Relaxed structures from a DFT study of these cases:
- the reaction MoCl5 → MoCl4* + Cl* at a full inhibitor layer of bis(dimethylamino)dimethylsilane (bound by SiMe2(NMe2)2 + H* → SiC4H12N* + C2H7N; 2.3 per nm²), less one molecule per cell, on hydroxylated monoclinic ZrO2(-111), with 4.5 bridging OH per nm²
- MoCl5 adsorbed on a full inhibitor layer of bis(dimethylamino)dimethylsilane (bound by SiMe2(NMe2)2 + H* → SiC4H12N* + C2H7N; 2.3 per nm²), less one molecule per cell, on hydroxylated monoclinic ZrO2(-111), with 4.5 bridging OH per nm²
- the reaction O-H* + MoCl5 → O-MoCl4* + HCl at a full inhibitor layer of bis(dimethylamino)dimethylsilane (bound by SiMe2(NMe2)2 + H* → SiC4H12N* + C2H7N; 2.3 per nm²), less one molecule per cell, on hydroxylated monoclinic ZrO2(-111), with 4.5 bridging OH per nm²
- the reaction O-H* + MoCl5 → O-MoCl4* + HCl at a full inhibitor layer of bis(dimethylamino)dimethylsilane (bound by SiMe2(NMe2)2 + H* → SiC4H12N* + C2H7N; 2.3 per nm²) on hydroxylated monoclinic ZrO2(-111), with 4.5 bridging OH per nm²
- MoCl5 adsorbed on a full inhibitor layer of bis(dimethylamino)dimethylsilane (bound by SiMe2(NMe2)2 + H* → SiC4H12N* + C2H7N; 2.3 per nm²) on hydroxylated monoclinic ZrO2(-111), with 4.5 bridging OH per nm²
- the reaction MoCl5 → MoCl4* + Cl* at a full inhibitor layer of bis(dimethylamino)dimethylsilane (bound by SiMe2(NMe2)2 + H* → SiC4H12N* + C2H7N; 2.3 per nm²) on hydroxylated monoclinic ZrO2(-111), with 4.5 bridging OH per nm²

They can include metastable forms and reference structures, such as a clean host or a free molecule. Learned potentials proposed many of the starting structures, and made any amorphous part.

A slab (C8Cl4H33MoN2O78Si2Zr36, net moment 1 μB), relaxed in r2SCAN+rVV10 with the first 45 atoms held:
164
Lattice="11.9703 0 0 -4.9808 11.1149 0 0 0 27.5" pbc="T T F"
H 0.136 2.003 6.001
H 6.455 5.707 6.001
H 0.808 9.414 6
H 7.439 2.711 6.131
H 1.79 6.416 6.131
H -3.862 10.115 6.135
O -0.314 2.757 6.399
O 6.005 6.461 6.4
O 0.357 10.167 6.4
O 7.946 3.331 6.665
O 2.297 7.037 6.664
O -3.355 10.739 6.665
O 10.665 0.424 7.316
O 5.014 4.129 7.315
O -0.636 7.834 7.316
O 4.149 0.677 7.63
O 8.146 0.699 7.563
Zr 9.684 2.355 7.648
O -1.501 4.382 7.631
O 2.496 4.404 7.561
Zr 4.033 6.059 7.648
O -3.155 8.109 7.562
O 4.819 8.087 7.63
Zr -1.617 9.764 7.647
Zr 3.741 2.632 8.046
Zr -1.91 6.337 8.046
Zr 4.411 10.042 8.046
Zr 6.226 0.108 8.101
Zr 0.575 3.813 8.1
Zr 6.894 7.518 8.101
O 1.751 2.014 8.175
O 8.07 5.719 8.178
O 2.42 9.424 8.178
Zr 0.501 0.4 8.405
Zr 6.821 4.106 8.405
Zr 1.17 7.811 8.405
O 5.89 2.14 8.743
O 0.24 5.845 8.743
O 6.559 9.55 8.743
O -0.659 2.231 9.026
O 5.661 5.936 9.027
O 0.01 9.641 9.027
O 8.57 3.07 9.241
O 2.919 6.775 9.241
O -2.731 10.48 9.241
O 3.808 3.032 9.968
O -1.857 6.72 9.997
O 4.469 10.411 9.987
O 6.676 0.18 10.307
O 1.018 3.888 10.308
O 7.358 7.606 10.321
O 0.246 0.302 10.548
O 6.572 4.03 10.546
O 0.912 7.733 10.536
Zr 5.559 2.037 10.842
Zr 6.227 9.434 10.847
Zr -0.106 5.744 10.863
O 4.245 0.461 11.027
O 4.912 7.877 11.033
O -1.401 4.175 11.056
Zr 0.394 9.738 11.144
Zr -0.279 2.328 11.173
Zr 6.059 6.043 11.178
Zr 8.622 3.556 11.272
Zr 2.97 7.253 11.266
Zr -2.673 10.953 11.263
O 9.736 1.725 11.4
O 4.107 5.441 11.444
O -1.565 9.146 11.413
Zr 2.772 3.874 11.541
Zr 8.427 0.159 11.567
Zr -2.859 7.558 11.609
O 1.804 1.856 11.863
O 8.142 5.583 11.9
O 2.456 9.275 11.878
O 7.305 1.982 12.06
O 1.646 5.706 12.054
O -4.008 9.391 12.133
O 4.495 2.872 12.4
O 5.227 10.33 12.443
O -1.076 6.683 12.478
O -0.251 2.718 13.187
O 6.167 6.622 13.16
O 0.431 10.193 13.181
O 9.006 3.626 13.446
O 3.261 7.347 13.479
O -2.322 11.005 13.485
O 2.453 3.773 13.628
O 8.104 0.066 13.67
O -3.124 7.495 13.745
O 6.513 3.92 13.948
Zr 1.529 1.779 13.993
Zr 2.2 9.173 14.022
Zr 7.847 5.44 14.054
O 0.251 0.196 14.331
Zr 7.74 2.103 14.281
Zr 4.565 3.355 14.328
Zr 2.042 5.731 14.321
Zr -3.625 9.486 14.303
O 0.923 7.582 14.448
Zr 5.23 10.713 14.386
O 0.032 5.174 14.517
Zr -1.076 6.946 14.48
O 5.79 1.551 14.675
O 4.168 5.345 14.746
Zr -0.529 11.106 14.73
Zr -1.282 3.54 14.838
Zr 5.052 7.285 14.752
O 6.46 8.918 14.785
O 9.781 1.547 14.934
O 3.326 1.783 15.032
O 4 9.156 15.075
O -2.344 5.431 15.158
O -1.687 9.1 15.258
O 0.628 2.78 15.626
O 1.182 10.084 15.647
O 6.702 6.224 15.667
O 7.945 3.175 16.036
H 1.146 3.492 16.041
O 2.064 5.304 16.332
H 7.248 6.637 16.361
H 0.964 9.536 16.414
O -3.584 10.068 16.564
H 5.436 4.25 16.759
H 4.045 3.096 16.906
H 2.265 7.963 16.908
H 8.831 0.321 17.166
N 4.109 6.977 17.204
H 11.11 1.175 17.316
N 10.38 3.172 17.282
C 4.527 3.995 17.317
Cl 4.156 0.147 17.412
Si 3.272 5.386 17.414
Cl -0.31 7.824 17.42
H 3.594 9.027 17.39
Mo -2.258 9.324 17.364
Si 8.618 2.804 17.461
C 3.144 8.048 17.543
H -0.157 4.709 17.559
H -1.838 5.26 17.585
H 7.264 0.808 17.793
Cl 8.562 7.298 17.752
C 8.34 1.002 17.864
C -0.771 2.097 17.889
H 0.278 2.384 17.893
C -1.171 4.458 17.889
H 5.809 8.019 17.926
H 5.914 6.257 18.055
C 5.243 7.108 18.142
H 4.848 3.694 18.317
H 7.87 4.873 18.636
H 2.815 7.968 18.586
H 8.656 0.737 18.875
H 10.891 1.91 18.925
C 7.932 3.809 18.866
H -1.164 4.4 18.984
H 6.931 3.449 19.111
C 2.504 5.315 19.113
H 1.65 5.988 19.207
H 4.892 7.175 19.179
H 2.137 4.297 19.282
Cl -2.476 9.696 19.622
H 8.544 3.699 19.765
H 3.211 5.535 19.916

A slab (C8H34N2O78Si2Zr36), relaxed in r2SCAN+rVV10 with the first 45 atoms held:
160
Lattice="11.9703 0 0 -4.9808 11.1149 0 0 0 27.5" pbc="T T F"
H 0.136 2.003 6.001
H 6.455 5.707 6.001
H 0.808 9.414 6
H 7.439 2.711 6.131
H 1.79 6.416 6.131
H -3.862 10.115 6.135
O -0.314 2.757 6.399
O 6.005 6.461 6.4
O 0.357 10.167 6.4
O 7.946 3.331 6.665
O 2.297 7.037 6.664
O -3.355 10.739 6.665
O 10.665 0.424 7.316
O 5.014 4.129 7.315
O -0.636 7.834 7.316
O 4.149 0.677 7.63
O 8.146 0.699 7.563
Zr 9.684 2.355 7.648
O -1.501 4.382 7.631
O 2.496 4.404 7.561
Zr 4.033 6.059 7.648
O -3.155 8.109 7.562
O 4.819 8.087 7.63
Zr -1.617 9.764 7.647
Zr 3.741 2.632 8.046
Zr -1.91 6.337 8.046
Zr 4.411 10.042 8.046
Zr 6.226 0.108 8.101
Zr 0.575 3.813 8.1
Zr 6.894 7.518 8.101
O 1.751 2.014 8.175
O 8.07 5.719 8.178
O 2.42 9.424 8.178
Zr 0.501 0.4 8.405
Zr 6.821 4.106 8.405
Zr 1.17 7.811 8.405
O 5.89 2.14 8.743
O 0.24 5.845 8.743
O 6.559 9.55 8.743
O -0.659 2.231 9.026
O 5.661 5.936 9.027
O 0.01 9.641 9.027
O 8.57 3.07 9.241
O 2.919 6.775 9.241
O -2.731 10.48 9.241
O 3.791 3 9.988
O -1.855 6.7 9.99
O 4.454 10.412 9.991
O 6.677 0.173 10.307
O 1.026 3.88 10.316
O 7.341 7.588 10.306
O 0.245 0.317 10.538
O 6.567 4.022 10.544
O 0.925 7.723 10.536
Zr 5.557 2.027 10.851
Zr -0.094 5.731 10.854
Zr 6.22 9.442 10.853
O 4.256 0.461 11.088
O -1.394 4.176 11.105
O 4.916 7.879 11.087
Zr 0.408 9.727 11.123
Zr -0.269 2.324 11.171
Zr 6.054 6.031 11.161
Zr 8.615 3.538 11.277
Zr 2.972 7.236 11.272
Zr -2.69 10.943 11.269
O 9.734 1.738 11.391
O 4.087 5.433 11.406
O -1.558 9.146 11.383
Zr 8.427 0.169 11.589
Zr 2.777 3.854 11.584
Zr -2.873 7.584 11.57
O 1.804 1.842 11.903
O 8.134 5.567 11.892
O 2.477 9.261 11.905
O 7.299 1.984 12.067
O 1.647 5.685 12.087
O -4.01 9.395 12.064
O 4.555 2.945 12.437
O -1.04 6.728 12.434
O 5.246 10.421 12.436
O -0.234 2.686 13.198
O 6.099 6.449 13.168
O 0.454 10.115 13.15
O 8.928 3.619 13.506
O 3.241 7.329 13.508
O -2.392 10.981 13.479
O 8.093 0.038 13.709
O 2.454 3.716 13.69
O -3.154 7.473 13.665
Zr 7.82 5.466 14.033
Zr 1.506 1.726 14.057
Zr 2.204 9.159 14.052
Zr 7.718 2.048 14.397
Zr 4.56 3.268 14.393
O 6.554 3.887 14.372
Zr 2.057 5.698 14.368
Zr -1.082 6.998 14.389
Zr -3.621 9.397 14.418
Zr 5.235 10.697 14.397
O 5.733 1.445 14.536
O 0.049 5.172 14.503
O 6.354 8.86 14.457
O 0.28 0.139 14.583
O 0.952 7.57 14.614
Zr -0.589 10.975 14.623
Zr -1.274 3.58 14.777
O 4.166 5.302 14.796
Zr 5.042 7.269 14.756
O 9.821 1.595 14.868
O 3.302 1.685 15.141
O -2.34 5.478 15.091
O -1.512 9.055 15.052
O 3.975 9.154 15.131
O 0.538 2.738 15.696
O 6.821 6.431 15.699
O 1.047 10.079 15.745
H 1.07 3.438 16.111
H 7.343 7.177 16.089
H 0.715 9.305 16.215
O 7.78 2.333 16.402
O 2.075 5.251 16.395
O -3.848 8.771 16.377
H 5.497 4.243 16.76
H -3.003 8.726 16.834
H 10.804 0.607 17.042
H 4.161 3.061 17.021
H 2.179 7.828 17.027
H 4.239 10.9 17.112
N 4.101 6.967 17.221
N 10.075 3.529 17.332
H 8.47 4.929 17.257
C 4.62 3.999 17.367
Si 3.319 5.349 17.434
H 3.468 8.985 17.369
Si 8.902 2.17 17.548
H -1.91 5.64 17.53
C 9.851 0.552 17.575
C 3.097 7.989 17.595
C 9.421 4.787 17.767
H -0.179 2.438 17.946
H 5.778 8.102 17.859
H -0.001 4.194 17.996
H 5.992 6.354 17.957
C 5.276 7.159 18.101
C -0.692 3.367 18.178
H 4.99 3.767 18.37
H 10.056 0.215 18.595
H 2.86 7.929 18.664
H 9.253 4.774 18.85
C 8.064 2.353 19.209
H 7.41 3.225 19.238
H -0.96 3.382 19.243
C 2.597 5.267 19.162
H 4.974 7.198 19.155
H 1.712 5.896 19.275
H 7.44 1.471 19.379
H 2.293 4.236 19.364
H 3.317 5.544 19.937
H 8.769 2.421 20.041

A slab (C8Cl5H34MoN2O78Si2Zr36, net moment 1 μB), relaxed in r2SCAN+rVV10 with the first 45 atoms held:
166
Lattice="11.9703 0 0 -4.9808 11.1149 0 0 0 27.5" pbc="T T F"
H 0.136 2.003 6.001
H 6.455 5.707 6.001
H 0.808 9.414 6
H 7.439 2.711 6.131
H 1.79 6.416 6.131
H -3.862 10.115 6.135
O -0.314 2.757 6.399
O 6.005 6.461 6.4
O 0.357 10.167 6.4
O 7.946 3.331 6.665
O 2.297 7.037 6.664
O -3.355 10.739 6.665
O 10.665 0.424 7.316
O 5.014 4.129 7.315
O -0.636 7.834 7.316
O 4.149 0.677 7.63
O 8.146 0.699 7.563
Zr 9.684 2.355 7.648
O -1.501 4.382 7.631
O 2.496 4.404 7.561
Zr 4.033 6.059 7.648
O -3.155 8.109 7.562
O 4.819 8.087 7.63
Zr -1.617 9.764 7.647
Zr 3.741 2.632 8.046
Zr -1.91 6.337 8.046
Zr 4.411 10.042 8.046
Zr 6.226 0.108 8.101
Zr 0.575 3.813 8.1
Zr 6.894 7.518 8.101
O 1.751 2.014 8.175
O 8.07 5.719 8.178
O 2.42 9.424 8.178
Zr 0.501 0.4 8.405
Zr 6.821 4.106 8.405
Zr 1.17 7.811 8.405
O 5.89 2.14 8.743
O 0.24 5.845 8.743
O 6.559 9.55 8.743
O -0.659 2.231 9.026
O 5.661 5.936 9.027
O 0.01 9.641 9.027
O 8.57 3.07 9.241
O 2.919 6.775 9.241
O -2.731 10.48 9.241
O 3.799 2.973 9.984
O -1.861 6.702 9.986
O 4.446 10.4 10.004
O 6.691 0.194 10.329
O 1.001 3.885 10.307
O 7.348 7.571 10.323
O 0.232 0.315 10.535
O 0.932 7.75 10.538
O 6.577 3.993 10.552
Zr 5.564 2.019 10.854
Zr -0.121 5.761 10.875
Zr 6.209 9.444 10.888
O 4.248 0.476 11.093
O -1.406 4.17 11.139
O 4.93 7.867 11.095
Zr 0.41 9.749 11.14
Zr -0.279 2.327 11.154
Zr 6.066 6.02 11.158
Zr -2.703 10.953 11.248
O 9.712 1.726 11.35
Zr 8.621 3.512 11.278
Zr 2.982 7.24 11.255
O 4.088 5.429 11.357
O -1.549 9.17 11.396
Zr 2.772 3.871 11.535
Zr 8.485 0.137 11.638
Zr -2.845 7.578 11.588
O 1.763 1.874 11.862
O 8.153 5.51 11.913
O 2.494 9.278 11.918
O 1.648 5.696 12.034
O -3.997 9.395 12.054
O 7.287 1.953 12.194
O 4.583 2.972 12.423
O -1.058 6.74 12.439
O 5.242 10.4 12.485
O -0.369 2.572 13.214
O 6.088 6.35 13.166
O 0.523 10.221 13.174
O 3.257 7.291 13.434
O -2.468 11.05 13.423
O 8.928 3.483 13.594
O 2.406 3.744 13.598
O -3.203 7.44 13.65
O 8.224 0.09 13.842
Zr 1.423 1.753 13.994
Zr 7.814 5.445 14.037
Zr 2.201 9.109 14.009
Zr 2.038 5.714 14.273
Zr 7.63 2.003 14.386
Zr 4.509 3.296 14.367
O 0.028 5.227 14.403
O 0.952 7.601 14.423
O 6.319 8.815 14.379
Zr -3.656 9.397 14.356
Zr -1.129 7.069 14.494
O 0.248 0.13 14.588
O 5.697 1.448 14.583
O 6.585 3.823 14.56
Zr 5.248 10.573 14.607
Zr -0.718 11.007 14.564
O 4.15 5.288 14.7
O -1.537 9.134 14.741
Zr -1.234 3.724 14.784
Zr 5.034 7.204 14.773
O 3.251 1.76 14.986
O -2.367 5.489 15.057
O 3.907 9.008 15.081
O 9.801 1.636 15.615
O 0.583 2.887 15.587
O 6.852 6.443 15.656
O 0.962 9.994 15.911
H 1.145 3.567 16.011
H 7.391 7.197 16.036
O -3.71 8.641 16.247
O 2.08 5.16 16.265
H 0.518 9.171 16.257
H 5.443 4.059 16.572
O 7.249 1.16 16.664
H -2.883 8.512 16.732
H 8.134 3.622 16.825
H 4.105 2.858 16.882
Cl -0.634 7.529 17.035
H 0.678 0.833 17.093
N 10.254 3.655 17.122
N 4.227 6.723 17.145
H 2.321 7.667 17.063
Cl 5.525 10.216 17.104
Si 10.347 1.821 17.246
C 4.57 3.805 17.183
H 8.825 5.211 17.18
Cl 3.747 0.133 17.31
Si 3.318 5.178 17.319
C 8.891 4.151 17.416
H 3.684 8.744 17.446
Mo 6.077 0.277 17.524
C 3.269 7.755 17.599
H 0.215 4.364 17.678
C 0.125 1.425 17.815
H 6.076 5.951 17.866
C -0.805 4.362 18.05
H 5.919 7.709 17.967
H 0.707 2.313 18.052
H -1.116 5.399 18.139
C 5.386 6.763 18.078
H 4.964 3.6 18.178
H 8.64 4.002 18.469
H 0.026 0.82 18.72
C 9.278 1.504 18.746
H 8.28 1.923 18.738
H 3.064 7.619 18.664
H 9.215 0.449 18.999
H -0.821 3.902 19.045
C 2.592 5.05 19.033
Cl 1.775 9.822 18.96
H 5.04 6.692 19.116
H 2.249 4.022 19.187
H 1.733 5.71 19.167
Cl 5.742 1.616 19.383
H 9.818 1.999 19.564
H 3.319 5.259 19.821
